Relaxed structures: amorphous BaZrO3 on 4H-SiC

The learned potential PET-MAD made the insulator by melting and quenching. DFT then relaxed each cell, the stacks only partly.

A periodic stack with two interfaces, and hydrogen caps where the channel is cut (Ba18C120H24O66Si120Zr18), relaxed in r2SCAN:
366
Lattice="9.2284 5.328 0 -9.2284 5.328 0 0 0 48.0564" pbc="T T T"
Si -1.529 2.658 -0.001
Si -6.182 5.293 0.036
Si -1.687 8.063 0.02
Si -3.148 5.394 0.123
Si 6.196 5.392 0.072
Si -4.667 7.94 0.096
C 1.525 4.47 0.433
C -0.063 7.144 0.532
C 3.134 7.097 0.521
C -0.003 1.728 0.559
C 3.022 1.758 0.634
C -1.584 4.444 0.624
C 4.643 4.423 0.606
C 1.55 9.703 0.632
C -3.054 1.806 0.667
C -4.637 4.459 0.681
C 7.671 4.456 0.693
C -3.122 7.124 0.731
Si 1.537 4.449 2.438
Si -3.07 1.782 2.531
Si 0.001 1.763 2.479
Si 3.061 1.771 2.517
Si -4.622 4.439 2.538
Si -1.546 4.438 2.516
Si 4.619 4.438 2.511
Si 7.689 4.442 2.542
Si -0.012 7.115 2.473
Si 3.09 7.102 2.461
Si 1.542 9.752 2.508
Si -3.082 7.109 2.57
C -1.538 0.888 3.142
C 1.538 0.888 3.142
C -6.152 3.552 3.142
C -3.076 3.552 3.142
C 0 3.552 3.142
C 3.076 3.552 3.142
C 6.152 3.552 3.142
C -4.614 6.216 3.142
C -1.538 6.216 3.142
C 1.538 6.216 3.142
C 4.614 6.216 3.142
C 0 8.88 3.142
Si -1.538 0.888 5.036
Si 1.538 0.888 5.036
Si -6.152 3.552 5.036
Si -3.076 3.552 5.036
Si 0 3.552 5.036
Si 3.076 3.552 5.036
Si 6.152 3.552 5.036
Si -4.614 6.216 5.036
Si -1.538 6.216 5.036
Si 1.538 6.216 5.036
Si 4.614 6.216 5.036
Si 0 8.88 5.036
C -3.076 1.776 5.666
C 0 1.776 5.666
C 3.076 1.776 5.666
C -7.69 4.44 5.666
C -4.614 4.44 5.666
C -1.538 4.44 5.666
C 1.538 4.44 5.666
C 4.614 4.44 5.666
C 7.69 4.44 5.666
C -3.076 7.104 5.666
C 0 7.104 5.666
C 3.076 7.104 5.666
Si -3.076 1.776 7.554
Si 0 1.776 7.554
Si 3.076 1.776 7.554
Si -7.69 4.44 7.554
Si -4.614 4.44 7.554
Si -1.538 4.44 7.554
Si 1.538 4.44 7.554
Si 4.614 4.44 7.554
Si 7.69 4.44 7.554
Si -3.076 7.104 7.554
Si 0 7.104 7.554
Si 3.076 7.104 7.554
C 0 0 8.178
C -4.614 2.664 8.178
C -1.538 2.664 8.178
C 1.538 2.664 8.178
C 4.614 2.664 8.178
C -6.152 5.328 8.178
C -3.076 5.328 8.178
C 0 5.328 8.178
C 3.076 5.328 8.178
C 6.152 5.328 8.178
C -1.538 7.992 8.178
C 1.538 7.992 8.178
Si 0 0 10.071
Si -4.614 2.664 10.071
Si -1.538 2.664 10.071
Si 1.538 2.664 10.071
Si 4.614 2.664 10.071
Si -6.152 5.328 10.071
Si -3.076 5.328 10.071
Si 0 5.328 10.071
Si 3.076 5.328 10.071
Si 6.152 5.328 10.071
Si -1.538 7.992 10.071
Si 1.538 7.992 10.071
C -3.076 1.776 10.702
C 0 1.776 10.702
C 3.076 1.776 10.702
C -7.69 4.44 10.702
C -4.614 4.44 10.702
C -1.538 4.44 10.702
C 1.538 4.44 10.702
C 4.614 4.44 10.702
C 7.69 4.44 10.702
C -3.076 7.104 10.702
C 0 7.104 10.702
C 3.076 7.104 10.702
H -3.076 1.776 11.772
H 0 1.776 11.772
H 3.076 1.776 11.772
H -7.69 4.44 11.772
H -4.614 4.44 11.772
H -1.538 4.44 11.772
H 1.538 4.44 11.772
H 4.614 4.44 11.772
H 7.69 4.44 11.772
H -3.076 7.104 11.772
H 0 7.104 11.772
H 3.076 7.104 11.772
H -3.076 1.776 15.632
H 0 1.776 15.632
H 3.076 1.776 15.632
H -7.69 4.44 15.632
H -4.614 4.44 15.632
H -1.538 4.44 15.632
H 1.538 4.44 15.632
H 4.614 4.44 15.632
H 7.69 4.44 15.632
H -3.076 7.104 15.632
H 0 7.104 15.632
H 3.076 7.104 15.632
C -3.076 1.776 16.702
C 0 1.776 16.702
C 3.076 1.776 16.702
C -7.69 4.44 16.702
C -4.614 4.44 16.702
C -1.538 4.44 16.702
C 1.538 4.44 16.702
C 4.614 4.44 16.702
C 7.69 4.44 16.702
C -3.076 7.104 16.702
C 0 7.104 16.702
C 3.076 7.104 16.702
Si 0 0 17.333
Si -4.614 2.664 17.333
Si -1.538 2.664 17.333
Si 1.538 2.664 17.333
Si 4.614 2.664 17.333
Si -6.152 5.328 17.333
Si -3.076 5.328 17.333
Si 0 5.328 17.333
Si 3.076 5.328 17.333
Si 6.152 5.328 17.333
Si -1.538 7.992 17.333
Si 1.538 7.992 17.333
C 0 0 19.227
C -4.614 2.664 19.227
C -1.538 2.664 19.227
C 1.538 2.664 19.227
C 4.614 2.664 19.227
C -6.152 5.328 19.227
C -3.076 5.328 19.227
C 0 5.328 19.227
C 3.076 5.328 19.227
C 6.152 5.328 19.227
C -1.538 7.992 19.227
C 1.538 7.992 19.227
Si -3.076 1.776 19.85
Si 0 1.776 19.85
Si 3.076 1.776 19.85
Si -7.69 4.44 19.85
Si -4.614 4.44 19.85
Si -1.538 4.44 19.85
Si 1.538 4.44 19.85
Si 4.614 4.44 19.85
Si 7.69 4.44 19.85
Si -3.076 7.104 19.85
Si 0 7.104 19.85
Si 3.076 7.104 19.85
C -3.076 1.776 21.738
C 0 1.776 21.738
C 3.076 1.776 21.738
C -7.69 4.44 21.738
C -4.614 4.44 21.738
C -1.538 4.44 21.738
C 1.538 4.44 21.738
C 4.614 4.44 21.738
C 7.69 4.44 21.738
C -3.076 7.104 21.738
C 0 7.104 21.738
C 3.076 7.104 21.738
Si -1.538 0.888 22.369
Si 1.538 0.888 22.369
Si -6.152 3.552 22.369
Si -3.076 3.552 22.369
Si 0 3.552 22.369
Si 3.076 3.552 22.369
Si 6.152 3.552 22.369
Si -4.614 6.216 22.369
Si -1.538 6.216 22.369
Si 1.538 6.216 22.369
Si 4.614 6.216 22.369
Si 0 8.88 22.369
C -1.538 0.888 24.262
C 1.538 0.888 24.262
C -6.152 3.552 24.262
C -3.076 3.552 24.262
C 0 3.552 24.262
C 3.076 3.552 24.262
C 6.152 3.552 24.262
C -4.614 6.216 24.262
C -1.538 6.216 24.262
C 1.538 6.216 24.262
C 4.614 6.216 24.262
C 0 8.88 24.262
Si -0.003 1.783 24.898
Si 3.075 1.784 24.896
Si -7.691 4.446 24.87
Si -4.611 4.442 24.868
Si -1.532 4.436 24.904
Si 1.535 4.438 24.95
Si 4.61 4.437 24.909
Si 7.69 4.439 24.874
Si -3.069 7.103 24.883
Si 0.003 7.098 24.902
Si 3.071 7.098 24.904
Si 6.14 7.096 24.881
C -7.69 4.474 26.744
C -0.028 1.792 26.793
C 3.082 1.793 26.782
C -1.535 4.419 26.806
C 4.608 4.421 26.807
C 7.692 4.442 26.768
C -4.605 4.452 26.758
C -3.046 7.1 26.766
C 0.01 7.106 26.796
C 3.054 7.104 26.8
C 6.101 7.077 26.764
C 1.526 4.433 26.919
Si -0.005 0.02 27.339
Si -6.143 5.351 27.317
Si -1.611 2.626 27.421
Si -3.053 5.329 27.355
Si 6.142 5.295 27.381
Si -1.514 8 27.368
Si 1.532 8.044 27.421
Si 4.575 8.007 27.355
Si 1.531 2.617 27.492
Si -0.036 5.348 27.512
Si 3.096 5.329 27.508
Si -4.58 7.966 27.451
O -0.023 0.025 29.012
O -1.869 2.484 29.023
O -4.675 2.807 29.026
O -6.078 5.343 28.988
O -3.04 5.334 29.033
O -4.427 7.844 29.045
O -1.471 8.087 29.046
O 1.514 8.255 29.017
O 1.512 2.356 29.128
O 6.228 5.242 29.063
O 3.221 5.393 29.141
O -0.218 5.468 29.165
Zr -4.58 4.619 30.318
Zr -7.636 5.758 30.319
Zr 5.519 6.791 30.326
Zr -2.025 6.607 30.439
Zr -1.396 9.806 30.409
Ba 1.66 6.699 30.679
Ba -0.554 3.274 30.779
Ba 3.835 3.449 30.964
O -3.574 3.242 31.379
O -3.765 6.123 31.426
O 7.137 6.104 31.428
O -6.214 4.61 31.545
O 0.293 9.96 31.502
O -2.25 8.382 31.553
O 1.582 1.847 31.734
O 4.289 6.17 31.745
O -0.867 5.833 31.893
Ba 4.015 8.206 33.339
Ba -7.853 5.676 33.674
Ba -3.101 6.721 33.806
Ba 6.471 5.635 33.874
O 4.658 3.469 34.066
Ba 0.091 4.58 34.073
O -2.077 2.944 34.262
O 2.54 5.534 34.786
O -4.347 4.735 34.996
O 1.461 2.607 35.175
O -0.526 0.305 35.522
Zr 3.343 3.458 35.498
Zr -2.842 3.519 35.913
O 2.543 8.607 35.919
O 5.037 7.205 36.044
O -1.474 5.221 36.052
Zr 2.979 6.536 36.381
O -5.174 7.129 36.417
Zr -5.605 5.075 36.588
Zr 0.23 1.603 36.884
O 3.837 4.75 37.055
Ba 0.268 8.868 37.193
O -1.475 2.864 37.32
O -7.395 5.732 37.302
O 1.126 6.293 37.291
Zr -0.26 4.8 37.734
O 1.081 3.312 37.868
O -4.49 4.335 37.959
O -0.603 0.449 38.503
Ba 5.98 6.356 38.642
Ba 3.337 2.904 38.982
O -0.824 5.309 39.499
O 1.134 9.117 39.62
O 3.674 6.892 39.949
Zr 0.193 0.111 40.339
Ba -5.69 4.069 40.272
O 5.439 4.545 40.597
O -7.248 6.354 40.749
Ba 0.308 7.158 40.947
O -1.517 1.212 41.132
O 2.752 3.862 41.254
Zr 3.611 5.692 41.526
Ba -0.97 3.687 41.65
O -0.696 9.429 41.63
Zr 6.657 5.016 42.07
Zr 2.551 2.152 42.525
O 2.146 6.566 42.577
O 5.111 6.213 42.773
O 0.849 2.743 43.096
O -6.59 5.764 43.617
O -1.191 4.779 43.82
O 3.981 2.768 43.909
O 6.698 4.114 43.906
O -3.999 4.789 44.192
Ba 3.538 7.996 44.647
Ba -0.223 1.156 44.889
Ba 1.454 4.635 44.908
Ba -0.41 7.92 44.905
Zr -5.164 6.204 45.051
Zr -2.31 4.367 45.41
Zr 5.43 4.04 45.506
O 1.499 2.516 46.303
O 3.561 5.198 46.263
O 1.62 7.724 46.325
O -1.477 2.769 46.389
O -4.156 2.957 46.444
O -6.146 5.236 46.446
O -0.494 5.428 46.355
O 6.27 5.505 46.477
O -3.289 5.652 46.54
O -4.751 7.837 46.48
O -2.171 8.259 46.484
O 0.004 10.137 46.477
Si 1.512 2.624 47.927
Si 3.181 5.323 47.908
Si -4.518 2.729 48.018
Si -0.116 5.372 47.976
Si 1.559 7.94 47.951
Si 0.006 10.529 48.049

A periodic stack with two interfaces, and hydrogen caps where the channel is cut (Ba18C120H24O66Si120Zr18), relaxed in r2SCAN:
366
Lattice="9.2284 5.328 0 -9.2284 5.328 0 0 0 49.0613" pbc="T T T"
Si -0.068 5.357 0.016
Si 4.632 7.949 0.031
Si -3.093 5.351 0.12
Si 3.085 5.328 0.419
C -0.01 1.807 0.549
C 3.06 1.775 0.545
C -7.677 4.433 0.54
C -4.617 4.412 0.649
C 1.515 4.449 0.577
C 4.632 4.442 0.636
C 7.7 4.448 0.575
C -3.088 7.139 0.638
C -0.018 7.123 0.614
C -1.553 4.464 0.691
C 3.07 7.112 0.653
C 6.146 7.087 0.658
Si 0.003 1.776 2.46
Si -4.614 4.434 2.521
Si -1.542 4.446 2.537
Si 1.526 4.434 2.538
Si -6.16 7.094 2.464
Si -3.077 7.112 2.511
Si -0.011 7.115 2.496
Si 6.158 7.099 2.518
Si -1.53 9.771 2.476
Si 1.536 9.768 2.46
Si 4.628 4.436 2.552
Si 3.075 7.115 2.562
C -1.538 0.888 3.142
C 1.538 0.888 3.142
C -6.152 3.552 3.142
C -3.076 3.552 3.142
C 0 3.552 3.142
C 3.076 3.552 3.142
C 6.152 3.552 3.142
C -4.614 6.216 3.142
C -1.538 6.216 3.142
C 1.538 6.216 3.142
C 4.614 6.216 3.142
C 0 8.88 3.142
Si -1.538 0.888 5.036
Si 1.538 0.888 5.036
Si -6.152 3.552 5.036
Si -3.076 3.552 5.036
Si 0 3.552 5.036
Si 3.076 3.552 5.036
Si 6.152 3.552 5.036
Si -4.614 6.216 5.036
Si -1.538 6.216 5.036
Si 1.538 6.216 5.036
Si 4.614 6.216 5.036
Si 0 8.88 5.036
C -3.076 1.776 5.666
C 0 1.776 5.666
C 3.076 1.776 5.666
C -7.69 4.44 5.666
C -4.614 4.44 5.666
C -1.538 4.44 5.666
C 1.538 4.44 5.666
C 4.614 4.44 5.666
C 7.69 4.44 5.666
C -3.076 7.104 5.666
C 0 7.104 5.666
C 3.076 7.104 5.666
Si -3.076 1.776 7.554
Si 0 1.776 7.554
Si 3.076 1.776 7.554
Si -7.69 4.44 7.554
Si -4.614 4.44 7.554
Si -1.538 4.44 7.554
Si 1.538 4.44 7.554
Si 4.614 4.44 7.554
Si 7.69 4.44 7.554
Si -3.076 7.104 7.554
Si 0 7.104 7.554
Si 3.076 7.104 7.554
C 0 0 8.178
C -4.614 2.664 8.178
C -1.538 2.664 8.178
C 1.538 2.664 8.178
C 4.614 2.664 8.178
C -6.152 5.328 8.178
C -3.076 5.328 8.178
C 0 5.328 8.178
C 3.076 5.328 8.178
C 6.152 5.328 8.178
C -1.538 7.992 8.178
C 1.538 7.992 8.178
Si 0 0 10.071
Si -4.614 2.664 10.071
Si -1.538 2.664 10.071
Si 1.538 2.664 10.071
Si 4.614 2.664 10.071
Si -6.152 5.328 10.071
Si -3.076 5.328 10.071
Si 0 5.328 10.071
Si 3.076 5.328 10.071
Si 6.152 5.328 10.071
Si -1.538 7.992 10.071
Si 1.538 7.992 10.071
C -3.076 1.776 10.702
C 0 1.776 10.702
C 3.076 1.776 10.702
C -7.69 4.44 10.702
C -4.614 4.44 10.702
C -1.538 4.44 10.702
C 1.538 4.44 10.702
C 4.614 4.44 10.702
C 7.69 4.44 10.702
C -3.076 7.104 10.702
C 0 7.104 10.702
C 3.076 7.104 10.702
H -3.076 1.776 11.772
H 0 1.776 11.772
H 3.076 1.776 11.772
H -7.69 4.44 11.772
H -4.614 4.44 11.772
H -1.538 4.44 11.772
H 1.538 4.44 11.772
H 4.614 4.44 11.772
H 7.69 4.44 11.772
H -3.076 7.104 11.772
H 0 7.104 11.772
H 3.076 7.104 11.772
H -3.076 1.776 15.632
H 0 1.776 15.632
H 3.076 1.776 15.632
H -7.69 4.44 15.632
H -4.614 4.44 15.632
H -1.538 4.44 15.632
H 1.538 4.44 15.632
H 4.614 4.44 15.632
H 7.69 4.44 15.632
H -3.076 7.104 15.632
H 0 7.104 15.632
H 3.076 7.104 15.632
C -3.076 1.776 16.702
C 0 1.776 16.702
C 3.076 1.776 16.702
C -7.69 4.44 16.702
C -4.614 4.44 16.702
C -1.538 4.44 16.702
C 1.538 4.44 16.702
C 4.614 4.44 16.702
C 7.69 4.44 16.702
C -3.076 7.104 16.702
C 0 7.104 16.702
C 3.076 7.104 16.702
Si 0 0 17.333
Si -4.614 2.664 17.333
Si -1.538 2.664 17.333
Si 1.538 2.664 17.333
Si 4.614 2.664 17.333
Si -6.152 5.328 17.333
Si -3.076 5.328 17.333
Si 0 5.328 17.333
Si 3.076 5.328 17.333
Si 6.152 5.328 17.333
Si -1.538 7.992 17.333
Si 1.538 7.992 17.333
C 0 0 19.227
C -4.614 2.664 19.227
C -1.538 2.664 19.227
C 1.538 2.664 19.227
C 4.614 2.664 19.227
C -6.152 5.328 19.227
C -3.076 5.328 19.227
C 0 5.328 19.227
C 3.076 5.328 19.227
C 6.152 5.328 19.227
C -1.538 7.992 19.227
C 1.538 7.992 19.227
Si -3.076 1.776 19.85
Si 0 1.776 19.85
Si 3.076 1.776 19.85
Si -7.69 4.44 19.85
Si -4.614 4.44 19.85
Si -1.538 4.44 19.85
Si 1.538 4.44 19.85
Si 4.614 4.44 19.85
Si 7.69 4.44 19.85
Si -3.076 7.104 19.85
Si 0 7.104 19.85
Si 3.076 7.104 19.85
C -3.076 1.776 21.738
C 0 1.776 21.738
C 3.076 1.776 21.738
C -7.69 4.44 21.738
C -4.614 4.44 21.738
C -1.538 4.44 21.738
C 1.538 4.44 21.738
C 4.614 4.44 21.738
C 7.69 4.44 21.738
C -3.076 7.104 21.738
C 0 7.104 21.738
C 3.076 7.104 21.738
Si -1.538 0.888 22.369
Si 1.538 0.888 22.369
Si -6.152 3.552 22.369
Si -3.076 3.552 22.369
Si 0 3.552 22.369
Si 3.076 3.552 22.369
Si 6.152 3.552 22.369
Si -4.614 6.216 22.369
Si -1.538 6.216 22.369
Si 1.538 6.216 22.369
Si 4.614 6.216 22.369
Si 0 8.88 22.369
C -1.538 0.888 24.262
C 1.538 0.888 24.262
C -6.152 3.552 24.262
C -3.076 3.552 24.262
C 0 3.552 24.262
C 3.076 3.552 24.262
C 6.152 3.552 24.262
C -4.614 6.216 24.262
C -1.538 6.216 24.262
C 1.538 6.216 24.262
C 4.614 6.216 24.262
C 0 8.88 24.262
Si 0.004 1.774 24.881
Si 3.08 1.777 24.907
Si -4.617 4.44 24.904
Si -1.53 4.425 24.923
Si 1.537 4.446 24.902
Si 4.608 4.429 24.918
Si 7.694 4.441 24.873
Si -3.086 7.098 24.883
Si 0.005 7.109 24.878
Si 3.076 7.106 24.906
Si 6.149 7.095 24.88
Si 1.545 9.762 24.883
C 6.146 7.059 26.74
C 0.024 1.756 26.769
C 3.074 1.774 26.822
C -4.612 4.435 26.803
C 4.598 4.396 26.822
C 1.532 4.468 26.798
C -3.094 7.07 26.762
C -0.001 7.136 26.759
C 3.08 7.112 26.79
C -1.528 9.765 26.761
C 1.561 9.752 26.773
C -1.51 4.387 26.863
Si -1.581 7.98 27.295
Si 0.035 10.631 27.347
Si -1.553 2.541 27.419
Si 1.536 2.703 27.366
Si -6.151 5.317 27.417
Si -3.06 5.29 27.413
Si 6.129 5.289 27.377
Si 0.017 5.39 27.432
Si 1.559 7.992 27.428
Si 4.646 7.964 27.416
Si 3.078 5.353 27.473
Si -4.605 7.945 27.506
O -1.537 2.162 29.03
O -4.439 2.634 29.01
O 6.212 5.156 29.004
O -9.105 5.295 29.035
O -3.007 5.301 29.046
O 0.019 5.719 29.047
O -1.729 7.965 28.966
O 1.505 2.74 29.059
O -6.288 5.352 29.095
O 3.037 5.438 29.061
O 1.471 8.081 29.104
O -4.553 7.762 29.162
Zr -0.251 7.637 30.142
Zr 1.572 1.143 30.16
Zr 7.625 5.701 30.257
Ba -0.907 4.023 30.53
Zr -3.318 6.612 30.553
Ba -5.616 3.412 30.716
Ba 3.702 4.256 30.946
O -0.878 9.254 31.321
O -0.075 1.534 31.409
O -1.354 6.475 31.356
O 6.302 5.644 31.74
O 2.587 1.525 31.842
O -3.816 5.096 31.752
O -3.703 8.034 32.011
O 0.936 4.237 32.471
Zr 6.772 3.949 33.042
Zr 1.187 2.434 33.188
Ba -2.823 2.008 33.471
Ba -4.737 6.299 33.869
Ba -1.041 5.33 33.959
O 5.416 4.929 34.142
O -0.505 2.517 34.329
O 2.674 3.365 34.409
O -2.219 7.697 34.393
O -1.022 10.059 34.54
O 4.357 8.076 34.797
O 1.62 1.044 34.886
Ba 2.793 5.982 35.077
O 0.459 6.938 35.256
Zr -0.275 0.93 35.822
Zr -0.792 8.306 35.77
O -2.89 4.732 35.954
Zr 2.552 2.555 36.229
O -2.242 1.585 36.293
Zr -3.884 2.879 36.457
O -4.921 7.029 36.472
Ba 5.624 4.459 36.598
O -0.053 9.819 36.997
O 2.767 4.299 37.226
O 0.89 1.923 37.289
O -2.071 7.643 37.275
O 4.294 6.647 37.397
Zr -3.351 5.892 37.605
O -4.634 4.146 37.843
Ba -7.008 5.021 38.467
O -2.028 5.256 38.971
Ba 0.608 3.78 39.089
Zr 3.303 5.761 39.062
O -4.813 6.387 39.186
O 1.462 6.353 39.294
Ba -0.946 7.78 39.637
O 3.212 3.94 40.006
Ba -3.636 3.308 40.069
O 4.597 6.403 40.38
O 1.605 1.638 40.478
Zr -5.278 7.53 40.684
O -3.393 8.032 41.127
O -0.889 10.126 41.096
O -6.965 4.216 41.237
Zr -8.413 5.548 41.656
O -3.99 4.107 42.307
Ba 5.874 4.939 42.377
O -5.357 6.577 42.567
Zr -5.752 4.666 42.885
Ba -2.566 6.196 42.978
O -7.907 5.583 43.552
O 7.219 4.731 44.666
O -5.638 4.182 44.82
O -0.233 6.408 44.805
O 4.257 4.292 44.913
O -3.118 7.253 45.149
O -2.65 4.489 45.182
Ba 3.144 1.825 45.539
Ba 0.522 9.032 45.508
Ba -1.069 1.659 45.717
Zr 5.898 3.866 45.926
Ba 2.034 5.507 46.118
Zr -1.648 6.086 46.148
Zr -4.293 4.134 46.367
O 0.04 0.053 47.332
O 1.552 2.868 47.278
O -1.603 7.935 47.335
O 4.633 2.848 47.411
O -5.866 5.233 47.352
O 6.133 5.319 47.395
O 1.617 7.727 47.389
O 4.555 7.865 47.448
O -1.864 2.891 47.493
O -3.165 5.416 47.547
O -0.179 5.361 47.452
Si 0.01 0.022 48.949
Si 1.524 2.675 48.897
Si 4.604 2.669 49.014
Si -6.115 5.306 48.983
Si 6.176 5.352 49.017
Si -1.551 8.005 48.997
Si 1.523 7.962 48.98
Si -1.596 2.712 49.055
